Relaxed point defects in Ta2Zr3Hf3S8O6N2 (P1)

Each is one defect in a periodic cell, named by the atoms that it adds and removes. Nearby atoms may have rearranged, and its site needn't be the most stable one. Unless it was free, the lattice is the bulk crystal's, which may come from another functional.

N in place of one O atom (Hf6N5O11S16Ta4Zr6, charge +1), loosely relaxed in r2SCAN:
48
Lattice="0.098 -7.9412 5.6738 -7.9673 0.0607 5.6731 -0.0225 -8.0653 -5.6776" pbc="T T T"
Zr -1.896 -9.446 -3.264
O -2.754 -7.99 -2.035
S -0.601 -9.997 -0.981
S -4.635 -5.992 -0.945
O -2.008 -12.734 -0.845
O -2.026 -4.743 -0.834
O -6.048 -8.702 -0.69
Zr -3.923 -8.557 -0.412
Ta -7.614 -8.023 0.311
Ta -3.418 -12.055 0.43
Ta -3.435 -4.005 0.424
S -1.879 -7.341 0.84
S -5.913 -11.339 0.934
O -3.185 -10.108 0.85
O -7.089 -6.213 0.892
O -3.232 -2.059 0.907
S -1.243 -12.016 1.844
S -1.286 -3.94 1.848
N -3.877 -13.198 1.896
N -7.737 -9.068 1.871
N -3.937 -5.122 1.887
S -4.744 -7.98 2.311
Hf -5.877 -13.409 2.42
Zr -1.906 -9.44 2.356
Hf -5.925 -5.369 2.466
Hf -2.464 -13.92 3.234
Hf -2.564 -5.873 3.197
Hf -6.446 -9.987 3.267
N -3.275 -7.936 3.291
O -6.719 -11.986 3.68
O -6.758 -3.9 3.677
S -7.934 -6.606 3.816
S -0.038 -6.621 3.774
S -3.992 -2.572 3.826
S -3.954 -10.692 3.874
S -0.621 -9.888 4.692
S -4.618 -5.847 4.746
O -6.014 -8.723 4.9
Zr -7.905 -12.553 5.274
Zr -3.987 -8.551 5.295
Zr -7.93 -4.524 5.28
Ta -7.39 -7.954 6.135
S -1.899 -7.292 6.497
S -5.883 -11.306 6.59
O -7.152 -5.992 6.585
N -7.838 -9.139 7.562
S -5.249 -7.893 7.573
Hf -6.443 -9.846 8.923

N in place of one O atom (Hf6N5O11S16Ta4Zr6, atomic moments summing to 0.7 μB), relaxed in r2SCAN:
48
Lattice="0.098 -7.9412 5.6738 -7.9673 0.0607 5.6731 -0.0225 -8.0653 -5.6776" pbc="T T T"
Zr -1.948 -9.464 -3.26
O -2.784 -7.986 -2.012
S -0.008 -6.665 -1.852
S -0.612 -9.979 -0.96
O -2.055 -4.735 -0.854
O -2.006 -12.742 -0.839
O -6.03 -8.741 -0.829
Zr -3.959 -8.573 -0.409
Ta -3.415 -12.028 0.422
Ta -7.425 -8.021 0.432
Ta -3.456 -4.024 0.428
O -3.215 -10.078 0.872
S -1.911 -7.337 0.876
O -7.205 -6.066 0.894
O -3.236 -2.075 0.894
S -1.27 -11.989 1.844
S -1.304 -3.97 1.837
N -3.894 -13.185 1.869
N -7.885 -9.175 1.881
S -5.262 -7.965 1.888
N -3.943 -5.175 1.864
Hf -5.896 -13.401 2.41
Zr -1.878 -9.405 2.401
Hf -5.937 -5.39 2.422
Hf -2.48 -13.928 3.207
Hf -6.496 -9.943 3.227
Hf -2.522 -5.897 3.212
O -6.753 -3.932 3.649
O -6.722 -11.954 3.653
N -2.639 -7.929 3.738
S -3.965 -10.61 3.819
S 0.046 -6.625 3.835
S -3.982 -2.609 3.827
S -4.564 -13.904 4.696
S -0.531 -9.905 4.725
S -4.611 -5.893 4.7
O -6.002 -8.677 4.832
Zr -7.909 -12.523 5.265
Zr -3.927 -8.517 5.29
Zr -7.949 -4.514 5.261
Ta -7.376 -7.954 6.109
S -5.861 -11.284 6.57
S -1.837 -7.278 6.572
O -7.163 -5.997 6.575
S -5.904 -3.288 6.574
N -7.82 -9.124 7.549
S -5.238 -7.887 7.546
Hf -6.431 -9.869 8.892

N in place of one O atom (Hf6N5O11S16Ta4Zr6, charge +3), loosely relaxed in r2SCAN:
48
Lattice="0.098 -7.9412 5.6738 -7.9673 0.0607 5.6731 -0.0225 -8.0653 -5.6776" pbc="T T T"
Zr -1.8 -9.445 -3.322
Hf -2.592 -6.065 -2.406
O -2.871 -8.11 -2
S -0.001 -6.665 -1.859
S -0.612 -9.912 -0.998
O -5.966 -8.819 -0.862
O -2.031 -4.715 -0.875
S -4.625 -5.915 -0.783
Zr 0.005 -12.496 -0.409
Zr -3.994 -8.459 -0.328
Ta -7.371 -7.972 0.401
Ta -3.342 -3.918 0.38
Ta -3.567 -12.157 0.553
O -3.273 -10.103 0.708
S -1.862 -15.295 0.873
S -1.99 -7.259 0.927
O -7.23 -6.025 0.899
O -3.237 -2.053 0.929
S -1.208 -3.966 1.73
S -1.357 -12.025 1.823
N 0.006 -9.175 1.814
N -7.793 -9.137 1.84
S -5.235 -7.852 1.904
N -3.962 -13.309 2.009
Zr -1.987 -9.462 2.347
N -3.85 -4.595 2.381
Hf -5.995 -5.343 2.457
Hf -6.471 -9.936 3.242
Hf -2.46 -6.106 3.26
S -3.316 -3.489 3.608
O -6.739 -11.935 3.676
O -2.731 -8.033 3.691
O -6.664 -3.873 3.683
S -3.949 -10.657 3.863
S 0.018 -6.599 3.869
N -2.22 -4.369 4.578
S -0.576 -9.894 4.699
S -4.617 -6.009 4.779
O -5.982 -8.698 4.852
Zr -7.91 -4.496 5.242
Zr -3.942 -8.52 5.304
Ta -7.376 -7.934 6.084
S -5.869 -11.286 6.577
O -7.17 -6.008 6.58
S -5.879 -3.313 6.596
S -5.296 -7.957 7.587
Hf -5.952 -5.36 8.145
Hf -6.605 -9.82 8.809

N in place of one O atom (Hf6N5O11S16Ta4Zr6, charge +2, atomic moments summing to 0.7 μB), loosely relaxed in r2SCAN:
48
Lattice="0.098 -7.9412 5.6738 -7.9673 0.0607 5.6731 -0.0225 -8.0653 -5.6776" pbc="T T T"
Zr -1.928 -9.464 -3.235
O -2.74 -7.985 -1.99
S -0.583 -10.022 -0.942
O -2.017 -4.76 -0.874
S -0.634 -1.984 -0.943
O -6.051 -8.717 -0.834
Zr -3.983 -8.519 -0.414
Ta -3.414 -4.038 0.401
Ta -7.439 -8.015 0.451
Ta -3.612 -11.877 0.606
S -1.832 -7.362 0.828
S -5.977 -11.306 0.943
O -3.228 -9.95 0.932
O -7.214 -6.043 0.915
O -3.21 -2.106 0.916
S -1.316 -12 1.71
N -3.945 -5.193 1.838
N -3.929 -13.192 1.944
N -7.889 -9.184 1.891
S -5.294 -7.93 1.866
S -1.29 -4.009 1.871
Zr -1.84 -9.412 2.423
Hf -5.946 -5.387 2.379
Hf -5.915 -13.413 2.461
Hf -2.473 -6.072 2.927
Hf -2.462 -13.945 3.195
Hf -6.469 -9.884 3.228
Hf -6.52 -1.931 3.251
O -6.633 -11.897 3.667
O -2.722 -7.955 3.659
O -6.71 -3.956 3.665
S -3.908 -10.638 3.839
S -7.888 -6.625 3.837
S 0.006 -6.517 3.886
S -3.962 -2.602 3.869
S -4.544 -13.906 4.718
O -5.908 -8.626 4.839
S -4.452 -5.841 4.788
N -2.914 -5.067 4.798
Zr -7.709 -12.437 5.305
Zr -3.836 -8.59 5.301
Zr -7.938 -4.526 5.259
Ta -7.306 -7.962 6.134
S -5.809 -11.263 6.567
S -1.842 -7.278 6.578
O -7.087 -6.001 6.558
N -7.798 -9.13 7.573
S -5.199 -7.911 7.55

N in place of one O atom (Hf12N9O23S32Ta8Zr12, charge -1), relaxed in r2SCAN:
96
Lattice="-0.1205 -0.1241 -11.3513 7.9296 7.9426 -5.6713 8.1256 -7.9398 5.6763" pbc="T T T"
N 7.887 6.634 -15.136
Hf 9.298 5.892 -13.797
O 9.078 3.888 -13.356
S 3.22 1.923 -12.31
S 11.248 1.919 -12.302
S 7.222 5.92 -12.295
O 5.829 3.139 -12.198
Zr 7.895 3.297 -11.742
Ta 8.463 -0.15 -10.895
Ta 0.446 -0.147 -10.906
Ta 4.423 3.837 -10.907
S 5.963 0.538 -10.475
S 13.977 0.546 -10.445
O 8.679 1.818 -10.433
S 9.935 4.535 -10.438
N 7.996 -1.292 -9.451
S 2.557 -0.089 -9.501
S 10.608 -0.084 -9.49
N 3.927 2.683 -9.476
N 11.961 2.703 -9.459
S 6.558 3.898 -9.505
N 7.949 6.695 -9.466
Zr 5.935 -1.49 -8.875
Zr 13.997 -1.511 -8.923
Hf 9.958 2.493 -8.916
Hf 9.394 -2.048 -8.127
Hf 5.359 1.922 -8.124
Hf 13.376 1.966 -8.131
Hf 9.358 5.959 -8.133
O 9.189 -4.059 -7.69
N 5.155 -0.044 -7.657
O 13.174 -0.031 -7.668
O 9.149 3.955 -7.684
S 3.91 -2.763 -7.501
S 11.957 -2.729 -7.516
S 7.956 1.275 -7.502
S 7.352 -2.032 -6.603
S 3.265 2.018 -6.626
S 11.31 1.99 -6.626
S 7.29 5.981 -6.619
O 5.93 -4.802 -6.519
O 1.879 -0.789 -6.527
O 9.931 -0.796 -6.506
O 5.892 3.194 -6.496
Zr 8.001 -4.637 -6.077
Zr 3.993 -0.607 -6.111
Zr 11.992 -0.633 -6.072
Zr 7.96 3.358 -6.075
Ta 4.527 -4.088 -5.242
Ta 0.509 -0.083 -5.238
Ta 8.535 -0.087 -5.223
Ta 4.484 3.906 -5.236
O 8.775 -6.123 -4.766
S 10.038 -3.412 -4.765
O 4.745 -2.146 -4.783
O 12.746 -2.132 -4.78
S 6.033 0.605 -4.751
S 14.035 0.605 -4.77
O 8.748 1.877 -4.757
S 9.988 4.59 -4.761
S 6.666 -4.046 -3.824
N 8.059 -1.25 -3.778
S 2.627 -0.021 -3.82
S 10.663 -0.026 -3.811
N 3.997 2.757 -3.784
N 12.017 2.755 -3.785
S 6.624 3.967 -3.822
Zr 6.033 -1.453 -3.25
Hf 10.059 -5.453 -3.243
Zr 14.059 -1.459 -3.249
Hf 10.016 2.553 -3.235
Hf 5.418 2.016 -2.458
Hf 13.439 2.026 -2.457
Hf 9.459 -1.989 -2.442
O 9.239 -3.99 -2.013
O 5.201 0.021 -1.997
O 13.237 0.028 -1.996
S 8.025 -6.667 -1.84
S 3.99 -2.672 -1.838
S 12.02 -2.67 -1.838
S 7.998 1.335 -1.841
S 7.387 -1.961 -0.936
O 5.985 -4.734 -0.844
O 1.954 -0.742 -0.839
O 9.986 -0.74 -0.829
Zr 8.054 -4.575 -0.395
Zr 4.024 -0.574 -0.393
Zr 12.05 -0.572 -0.401
Ta 4.583 -4.029 0.444
O 8.83 -6.063 0.911
S 10.092 -3.348 0.915
O 4.76 -2.074 0.899
O 12.813 -2.069 0.893
S 6.715 -3.981 1.849
Hf 10.118 -5.397 2.428
S 8.092 -6.611 3.835
